Relaxed structures: Pnnm OsP2(101) on P-3m1 CaMg2As2(10-11)

3 cells of OsP2(101) on 3 of CaMg2As2(10-11), with [1-1-1] along [2-1-1-3]; the film is strained by +3.2% and −2.6% in the plane and +0.3% along its normal. The learned potential PET-MAD placed the film on the substrate, for up to three pairs of terminations. DFT then relaxed up to 6 Å on each side of the interface, with the rest of the substrate held and the rest of the film rigid, and the same atoms of each slab alone.

The interface (36 As, 18 Ca, 36 Mg, 54 Os and 108 P atoms), relaxed in r2SCAN+rVV10:
252
Lattice="2.1677 8.031 0 -13.0063 0 0 0 0 56" pbc="T T F"
Mg -10.84 3.81 7.527
Mg -6.505 3.81 7.527
Mg -2.169 3.81 7.527
As -8.672 5.143 7.959
As -4.336 5.143 7.959
As -0.001 5.143 7.959
Ca -10.839 7.335 8.326
Ca -6.504 7.335 8.326
Ca -2.168 7.335 8.326
As -10.84 1.392 8.505
As -6.505 1.392 8.505
As -2.17 1.392 8.505
Mg -8.672 2.651 9.322
Mg -4.337 2.651 9.322
Mg -0.001 2.651 9.322
Mg -8.672 5.541 10.579
Mg -4.336 5.541 10.579
Mg -0.001 5.541 10.579
As -10.84 6.877 11.304
As -6.505 6.877 11.304
As -2.169 6.877 11.304
Ca -10.839 1.017 11.587
Ca -6.503 1.017 11.587
Ca -2.168 1.017 11.587
As -8.672 3.16 11.901
As -4.336 3.16 11.901
As -0.001 3.16 11.901
Mg -10.839 4.477 12.587
Mg -6.503 4.477 12.587
Mg -2.168 4.477 12.587
Mg -10.839 7.329 13.91
Mg -6.503 7.329 13.91
Mg -2.168 7.329 13.91
As -10.839 0.606 14.634
As -6.503 0.606 14.634
As -2.168 0.606 14.634
Ca -8.671 2.765 14.908
Ca -4.335 2.765 14.908
Ca 0 2.765 14.908
As -10.839 4.924 15.182
As -6.503 4.924 15.182
As -2.168 4.924 15.182
Mg -8.671 6.232 15.906
Mg -4.335 6.232 15.906
Mg 0 6.232 15.906
Mg -10.839 1.053 17.229
Mg -6.503 1.053 17.229
Mg -2.168 1.053 17.229
As -8.671 2.362 17.953
As -4.335 2.362 17.953
As 0 2.362 17.953
Ca -10.839 4.52 18.227
Ca -6.503 4.52 18.227
Ca -2.168 4.52 18.227
As -8.671 6.679 18.501
As -4.335 6.679 18.501
As 0 6.679 18.501
Mg -10.839 7.988 19.225
Mg -6.503 7.988 19.225
Mg -2.168 7.988 19.225
Mg -8.671 2.808 20.548
Mg -4.335 2.808 20.548
Mg 0 2.808 20.548
As -10.838 4.131 21.219
As -2.162 4.074 21.185
As -6.515 4.08 21.322
Ca -4.404 6.305 21.452
Ca 0.056 6.316 21.481
Ca -8.683 6.273 21.584
As -8.698 0.444 21.903
As -4.333 0.408 21.857
As 0.006 0.428 21.863
Mg -6.478 1.679 22.598
Mg -2.181 1.688 22.567
Mg -10.871 1.776 22.576
Mg -2.184 4.933 23.539
Mg -10.875 4.63 23.805
Mg -6.507 4.662 23.925
As -4.357 6.003 24.3
As -0.027 5.948 24.439
As -8.705 5.862 24.597
Ca -10.769 7.904 25.072
Ca -6.497 8.012 25.084
As -10.972 2.328 25.218
Ca -2.329 7.793 25.245
As -2.288 1.849 25.395
As -6.358 2.399 25.422
Mg -0.206 3.611 25.648
Mg -3.913 4.019 25.843
Mg -8.808 3.567 25.941
P -4.794 7.914 27.532
P -5.159 2.524 27.587
P -1.872 2.667 27.633
P -0.116 5.321 27.572
P -9.867 5.369 27.578
P -8.065 7.893 27.636
Os -11.386 3.618 27.846
Os -3.427 0.997 27.938
Os -7.404 2.194 27.939
Os -2.285 4.911 28.015
Os -6.334 6.351 28.044
Os -10.241 7.558 28.07
P -9.704 1.94 28.212
P 0.139 1.85 28.25
P -7.799 4.576 28.228
P -2.769 7.233 28.191
P 0.459 7.366 28.173
P -4.632 4.707 28.251
P -6.492 1.86 30.05
P -11.205 4.596 30.008
P -3.258 1.907 30.058
P -1.419 4.523 30.079
P -9.362 7.18 30.131
P -6.148 7.274 30.077
Os -4.816 0.187 30.442
Os -8.8 1.536 30.446
Os 0.252 2.86 30.427
Os -3.745 4.192 30.461
Os -7.701 5.523 30.492
Os 1.306 6.881 30.472
P -11.08 1.2 30.878
P -1.31 1.152 30.879
P -9.266 3.837 30.854
P -6.035 3.873 30.881
P -4.201 6.512 30.88
P -0.972 6.56 30.87
P -7.782 1.173 32.583
P -4.548 1.218 32.582
P -2.724 3.85 32.583
P 0.51 3.895 32.582
P -10.672 6.527 32.583
P -7.438 6.572 32.582
Os -10.076 0.846 33.001
Os -1.048 2.185 33
Os -5.018 3.523 33.001
Os -8.996 4.862 33
Os 0.04 6.2 33.001
Os -3.938 7.539 33
P -12.368 0.523 33.416
P -2.601 0.475 33.418
P -10.55 3.151 33.418
P -7.311 3.201 33.416
P -5.492 5.829 33.418
P -2.252 5.878 33.416
P -9.042 0.506 35.131
P -5.808 0.551 35.13
P -3.984 3.183 35.131
P -0.75 3.228 35.13
P -8.698 5.905 35.13
P 1.074 5.86 35.131
Os -11.336 0.179 35.549
Os -2.309 1.518 35.548
Os -6.279 2.856 35.549
Os -10.257 4.195 35.548
Os -1.22 5.533 35.549
Os -5.199 6.872 35.548
P -11.81 2.485 35.967
P -8.571 2.533 35.964
P -6.752 5.161 35.967
P -3.513 5.21 35.964
P -1.694 7.838 35.967
P 1.545 7.887 35.964
P -5.244 2.516 37.679
P -2.01 2.561 37.678
P -9.959 5.238 37.678
P -0.186 5.193 37.679
P -8.135 7.87 37.679
P -4.901 7.915 37.678
Os -3.569 0.851 38.096
Os -7.539 2.189 38.097
Os -11.517 3.528 38.096
Os -2.481 4.866 38.097
Os -6.459 6.205 38.096
Os -10.429 7.543 38.097
P -0.064 1.817 38.515
P -9.831 1.866 38.512
P -8.012 4.494 38.515
P -4.773 4.543 38.512
P -2.954 7.171 38.515
P 0.285 7.22 38.512
P -6.505 1.849 40.227
P -3.271 1.894 40.226
P -1.447 4.526 40.227
P -11.219 4.571 40.226
P -9.395 7.203 40.227
P -6.161 7.248 40.226
Os -4.83 0.184 40.645
Os -8.799 1.522 40.645
Os 0.229 2.861 40.645
Os -3.741 4.199 40.645
Os -7.72 5.538 40.645
Os 1.317 6.876 40.645
P -11.092 1.199 41.06
P -1.325 1.15 41.063
P -9.273 3.827 41.063
P -6.034 3.876 41.06
P -4.215 6.504 41.063
P -0.976 6.553 41.06
P -7.765 1.182 42.775
P -4.531 1.227 42.774
P -2.707 3.859 42.775
P 0.527 3.904 42.774
P -10.655 6.536 42.775
P -7.422 6.581 42.774
Os -10.06 0.855 43.193
Os -1.032 2.194 43.193
Os -5.002 3.532 43.193
Os -8.98 4.871 43.193
Os 0.056 6.209 43.193
Os -3.922 7.548 43.193
P -12.352 0.532 43.608
P -2.585 0.483 43.611
P -10.533 3.16 43.611
P -7.294 3.209 43.608
P -5.475 5.837 43.611
P -2.236 5.886 43.608
P -9.068 0.489 45.308
P -5.841 0.544 45.309
P -4.01 3.166 45.308
P -0.783 3.221 45.309
P 1.049 5.843 45.308
P -8.732 5.898 45.309
Os -11.356 0.165 45.716
Os -2.332 1.517 45.712
Os -6.298 2.842 45.716
Os -10.28 4.194 45.712
Os -1.24 5.519 45.716
Os -5.223 6.871 45.712
P -11.847 2.472 46.12
P -8.613 2.516 46.118
P -6.789 5.149 46.12
P -3.555 5.193 46.118
P -1.731 7.826 46.12
P 1.503 7.87 46.118
P -5.402 2.427 48.042
P -2.181 2.491 48.045
P -0.344 5.104 48.042
P -10.13 5.168 48.045
P -8.292 7.781 48.042
P -5.072 7.845 48.045
Os -3.688 0.693 48.16
Os -7.749 2.19 48.158
Os -11.636 3.37 48.16
Os -2.691 4.867 48.158
Os -6.578 6.047 48.16
Os -10.639 7.544 48.158
P -0.161 1.745 48.576
P -9.961 1.84 48.575
P -8.109 4.422 48.576
P -4.903 4.517 48.575
P -3.051 7.099 48.576
P 0.155 7.194 48.575

The strained slab of Pnnm OsP2(101) alone (54 Os and 108 P atoms), relaxed in r2SCAN+rVV10:
162
Lattice="2.1677 8.031 0 -13.0063 0 0 0 0 34.56" pbc="T T F"
P -5.226 2.442 6.771
P -2.024 2.541 6.783
P -0.168 5.119 6.771
P -9.973 5.218 6.783
P -8.116 7.796 6.771
P -4.915 7.895 6.783
Os -3.554 0.905 7.183
Os -7.443 2.095 7.187
Os -11.503 3.582 7.183
Os -2.385 4.772 7.187
Os -6.445 6.259 7.183
Os -10.333 7.449 7.187
P 0.01 1.786 7.343
P -7.938 4.463 7.343
P -2.88 7.14 7.343
P -9.785 1.865 7.357
P -4.727 4.542 7.357
P 0.331 7.219 7.357
P -6.592 1.728 9.246
P -3.379 1.81 9.241
P -1.534 4.405 9.246
P -11.327 4.487 9.241
P -9.483 7.082 9.246
P -6.269 7.164 9.241
Os -4.937 0.06 9.645
Os -8.925 1.424 9.649
Os 0.121 2.737 9.645
Os -3.867 4.101 9.649
Os -7.827 5.414 9.645
Os 1.191 6.778 9.649
P -11.206 1.088 10.05
P -6.148 3.765 10.05
P -1.09 6.442 10.05
P -1.435 1.048 10.052
P -9.384 3.725 10.052
P -4.326 6.402 10.052
P -7.904 1.064 11.764
P -4.67 1.109 11.763
P -2.846 3.741 11.764
P 0.388 3.786 11.763
P -10.794 6.418 11.764
P -7.561 6.463 11.763
Os -10.198 0.737 12.182
Os -1.171 2.076 12.181
Os -5.141 3.414 12.182
Os -9.119 4.753 12.181
Os -0.082 6.091 12.182
Os -4.061 7.43 12.181
P -12.491 0.414 12.597
P -2.724 0.365 12.6
P -10.672 3.042 12.6
P -7.433 3.091 12.597
P -5.614 5.719 12.6
P -2.375 5.768 12.597
P -9.164 0.397 14.312
P -5.931 0.442 14.311
P -4.106 3.074 14.312
P -0.873 3.119 14.311
P -8.821 5.795 14.311
P 0.952 5.751 14.312
Os -11.459 0.07 14.73
Os -2.431 1.409 14.729
Os -6.401 2.747 14.73
Os -10.379 4.086 14.729
Os -1.343 5.424 14.73
Os -5.321 6.763 14.729
P -11.933 2.375 15.148
P -8.694 2.424 15.145
P -6.875 5.052 15.148
P -3.635 5.101 15.145
P -1.817 7.729 15.148
P 1.423 7.778 15.145
P -5.367 2.407 16.86
P -2.133 2.451 16.859
P -10.081 5.128 16.859
P -0.309 5.084 16.86
P -8.257 7.761 16.86
P -5.023 7.805 16.859
Os -3.692 0.742 17.278
Os -7.661 2.08 17.278
Os -11.64 3.419 17.278
Os -2.603 4.757 17.278
Os -6.582 6.096 17.278
Os -10.552 7.434 17.278
P -0.187 1.708 17.696
P -9.954 1.757 17.693
P -8.135 4.385 17.696
P -4.896 4.434 17.693
P -3.077 7.062 17.696
P 0.162 7.111 17.693
P -6.627 1.74 19.408
P -3.394 1.784 19.407
P -1.569 4.417 19.408
P -11.342 4.461 19.407
P -9.518 7.094 19.408
P -6.284 7.138 19.407
Os -4.952 0.075 19.826
Os -8.922 1.413 19.826
Os 0.106 2.752 19.826
Os -3.864 4.09 19.826
Os -7.842 5.429 19.826
Os 1.194 6.767 19.826
P -1.447 1.041 20.244
P -11.214 1.09 20.241
P -9.395 3.718 20.244
P -6.156 3.767 20.241
P -4.337 6.395 20.244
P -1.098 6.444 20.241
P -7.888 1.073 21.956
P -4.654 1.117 21.956
P -2.83 3.75 21.956
P 0.404 3.794 21.956
P -10.778 6.427 21.956
P -7.544 6.471 21.956
Os -10.182 0.746 22.374
Os -1.154 2.085 22.374
Os -5.124 3.423 22.374
Os -9.103 4.762 22.374
Os -0.066 6.1 22.374
Os -4.045 7.439 22.374
P -12.475 0.423 22.789
P -2.708 0.374 22.792
P -10.656 3.051 22.792
P -7.417 3.1 22.789
P -5.598 5.728 22.792
P -2.359 5.777 22.789
P -9.19 0.38 24.489
P -5.964 0.434 24.49
P -4.132 3.057 24.489
P -0.906 3.111 24.49
P 0.926 5.734 24.489
P -8.854 5.788 24.49
Os -11.479 0.055 24.897
Os -2.455 1.407 24.893
Os -6.42 2.732 24.897
Os -10.403 4.084 24.893
Os -1.363 5.409 24.897
Os -5.345 6.761 24.893
P -11.97 2.363 25.301
P -8.735 2.407 25.299
P -6.912 5.04 25.301
P -3.677 5.084 25.299
P -1.854 7.717 25.301
P 1.381 7.761 25.299
P -5.524 2.317 27.223
P -2.304 2.382 27.226
P -0.466 4.994 27.223
P -10.252 5.059 27.226
P -8.415 7.671 27.223
P -5.194 7.736 27.226
Os -3.811 0.584 27.341
Os -7.871 2.08 27.339
Os -11.759 3.261 27.341
Os -2.813 4.757 27.339
Os -6.701 5.938 27.341
Os -10.761 7.434 27.339
P -0.283 1.635 27.757
P -10.083 1.73 27.756
P -8.232 4.312 27.757
P -5.025 4.407 27.756
P -3.173 6.989 27.757
P 0.033 7.085 27.756
